Relaxed crystal structures

K2GeTeO6 (R3), relaxed in r2SCAN+rVV10:
{"group": "R3", "cell": {"a": 5.172, "c": 18.186}, "sites": [["K", "3a", 0, 0, 0.355], ["K", "3a", 0, 0, 0.6421], ["Ge", "3a", 0, 0, 0.1634], ["Te", "3a", 0, 0, 0.8344], ["O", "9b", 0.3267, 0.0591, 0.2262], ["O", "9b", 0.6664, 0.9374, 0.7722]]}

Na2GeTeO6 (R3), relaxed in r2SCAN+rVV10:
{"group": "R3", "cell": {"a": 5.097, "c": 15.755}, "sites": [["Na", "3a", 0, 0, 0.358], ["Na", "3a", 0, 0, 0.6417], ["Ge", "3a", 0, 0, 0.1621], ["Te", "3a", 0, 0, 0.8387], ["O", "9b", 0.3221, 0.0445, 0.2364], ["O", "9b", 0.6704, 0.9509, 0.7655]]}

NaNi2GeO6 (C2/m), relaxed in r2SCAN+rVV10:
{"group": "C2/m", "cell": {"a": 4.851, "b": 8.512, "c": 5.731, "beta": 103.97}, "sites": [["Ge", "2a", 0, 0, 0], ["Ni", "4g", 0, 0.3331, 0], ["Na", "2d", 0, 0.5, 0.5], ["O", "4i", 0.7177, 0, 0.1776], ["O", "8j", 0.2232, 0.1635, 0.1752]]}

Ni2MnGeO6 (C2/m), relaxed in r2SCAN+rVV10:
{"group": "C2/m", "cell": {"a": 4.917, "b": 8.861, "c": 4.765, "beta": 107.99}, "sites": [["Ge", "2a", 0, 0, 0], ["Ni", "4g", 0, 0.3273, 0], ["Mn", "2d", 0, 0.5, 0.5], ["O", "4i", 0.7229, 0, 0.2353], ["O", "8j", 0.2351, 0.1456, 0.2354]]}

NaNi2GeO6 (Cmcm), relaxed in r2SCAN+rVV10:
{"group": "Cmcm", "cell": {"a": 8.509, "b": 4.849, "c": 11.195}, "sites": [["Ge", "4a", 0, 0, 0], ["Ni", "8e", 0.3331, 0, 0], ["Na", "4c", 0, 0.6407, 0.25], ["O", "8f", 0, 0.3331, 0.0883], ["O", "16h", 0.1635, 0.8268, 0.0871]]}

KNi2GeO6 (Cmcm), relaxed in r2SCAN+rVV10:
{"group": "Cmcm", "cell": {"a": 8.532, "b": 4.858, "c": 12.735}, "sites": [["Ge", "4a", 0, 0, 0], ["Ni", "8e", 0.3331, 0, 0], ["K", "4c", 0, 0.6431, 0.25], ["O", "8f", 0, 0.3309, 0.0771], ["O", "16h", 0.1647, 0.8279, 0.0764]]}

NaNi2GeO6 (P1), relaxed in r2SCAN+rVV10:
{"group": "P1", "cell": {"a": 4.934, "b": 4.862, "c": 5.734, "alpha": 82.66, "beta": 96.43, "gamma": 59.43}, "sites": [["Ge", "1a", 0, 0, 0], ["Ni", "1a", 0.3345, 0.3267, 0.0001], ["Ni", "1a", 0.6692, 0.66, -0.0001], ["Na", "1a", 0.5017, 0.4944, 0.4994], ["O", "1a", 0.7372, 0.2801, 0.1839], ["O", "1a", 0.2953, 0.7107, 0.8282], ["O", "1a", 0.3867, 0.9344, 0.1758], ["O", "1a", 0.9246, 0.3856, 0.8146], ["O", "1a", 0.0498, 0.6082, 0.1693], ["O", "1a", 0.6171, 0.0469, 0.828]]}
